Relaxed crystal structures

BiCu3Mg2O6 (C2/m), relaxed in HSE06:
{"group": "C2/m", "cell": {"a": 5.495, "b": 9.515, "c": 6.042, "beta": 107.64}, "sites": [["Bi", "2a", 0, 0, 0], ["Mg", "4g", 0, 0.3333, 0], ["Cu", "2d", 0, 0.5, 0.5], ["Cu", "4h", 0, 0.1639, 0.5], ["O", "4i", 0.3923, 0, 0.181], ["O", "8j", 0.8943, 0.1661, 0.1811]]}

Cu2MgGeO4 (P2/m), relaxed in HSE06:
{"group": "P2/m", "cell": {"a": 5.201, "b": 2.969, "c": 5.977, "beta": 108.57}, "sites": [["Mg", "1a", 0, 0, 0], ["Ge", "1e", 0.5, 0.5, 0], ["Cu", "1g", 0.5, 0, 0.5], ["Cu", "1f", 0, 0.5, 0.5], ["O", "2m", 0.416, 0, 0.1762], ["O", "2n", 0.8652, 0.5, 0.1722]]}

Cu4Mg3MoO8 (R-3m), relaxed in HSE06:
{"group": "R-3m", "cell": {"a": 6.15, "c": 17.085}, "sites": [["Mo", "3a", 0, 0, 0], ["Mg", "9e", 0.5, 0, 0], ["Cu", "3b", 0, 0, 0.5], ["Cu", "9d", 0.5, 0, 0.5], ["O", "6c", 0, 0, 0.3918], ["O", "18h", 0.8489, 0.1511, 0.0603]]}

Cu4Mg3WO8 (R-3m), relaxed in HSE06:
{"group": "R-3m", "cell": {"a": 6.17, "c": 17.111}, "sites": [["W", "3a", 0, 0, 0], ["Mg", "9e", 0.5, 0, 0], ["Cu", "3b", 0, 0, 0.5], ["Cu", "9d", 0.5, 0, 0.5], ["O", "6c", 0, 0, 0.3915], ["O", "18h", 0.8489, 0.1511, 0.0602]]}

Mg2Au3SbO6 (C2/m), relaxed in HSE06:
{"group": "C2/m", "cell": {"a": 5.424, "b": 9.385, "c": 6.389, "beta": 106.5}, "sites": [["Sb", "2a", 0, 0, 0], ["Mg", "4g", 0, 0.3332, 0], ["Au", "2d", 0, 0.5, 0.5], ["Au", "4h", 0, 0.162, 0.5], ["O", "4i", 0.3716, 0, 0.1639], ["O", "8j", 0.8967, 0.159, 0.1639]]}

Mg2Au3NbO6 (C2/m), relaxed in HSE06:
{"group": "C2/m", "cell": {"a": 5.406, "b": 9.349, "c": 6.384, "beta": 106.42}, "sites": [["Nb", "2a", 0, 0, 0], ["Mg", "4g", 0, 0.3333, 0], ["Au", "2d", 0, 0.5, 0.5], ["Au", "4h", 0, 0.1653, 0.5], ["O", "4i", 0.3722, 0, 0.1651], ["O", "8j", 0.8968, 0.1592, 0.1651]]}

Mg2Au3TaO6 (C2/m), relaxed in HSE06:
{"group": "C2/m", "cell": {"a": 5.416, "b": 9.365, "c": 6.392, "beta": 106.43}, "sites": [["Ta", "2a", 0, 0, 0], ["Mg", "4g", 0, 0.3333, 0], ["Au", "2d", 0, 0.5, 0.5], ["Au", "4h", 0, 0.1651, 0.5], ["O", "4i", 0.3721, 0, 0.1649], ["O", "8j", 0.8968, 0.1592, 0.1649]]}

MgAu2SnO4 (P2/m), relaxed in HSE06:
{"group": "P2/m", "cell": {"a": 5.469, "b": 3.202, "c": 6.427, "beta": 107.44}, "sites": [["Mg", "1a", 0, 0, 0], ["Sn", "1e", 0.5, 0.5, 0], ["Au", "1g", 0.5, 0, 0.5], ["Au", "1f", 0, 0.5, 0.5], ["O", "2m", 0.3968, 0, 0.1665], ["O", "2n", 0.8803, 0.5, 0.1631]]}

MgAu2SnO4 (C2/c), relaxed in HSE06:
{"group": "C2/c", "cell": {"a": 12.798, "b": 6.364, "c": 5.491, "beta": 106.46}, "sites": [["Sn", "4e", 0, 0.1319, 0.25], ["Mg", "4e", 0, 0.6186, 0.25], ["Au", "8f", 0.252, 0.125, 0.7506], ["O", "8f", 0.0831, 0.1172, 0.6373], ["O", "8f", 0.0819, 0.6309, 0.6379]]}

MgAu2SnO4 (Pnnm), relaxed in HSE06:
{"group": "Pnnm", "cell": {"a": 12.248, "b": 5.498, "c": 3.189}, "sites": [["Mg", "2a", 0, 0, 0], ["Sn", "2d", 0, 0.5, 0.5], ["Au", "4g", 0.2545, 0.3318, 0], ["O", "4g", 0.0856, 0.342, 0], ["O", "4g", 0.4211, 0.3244, 0]]}
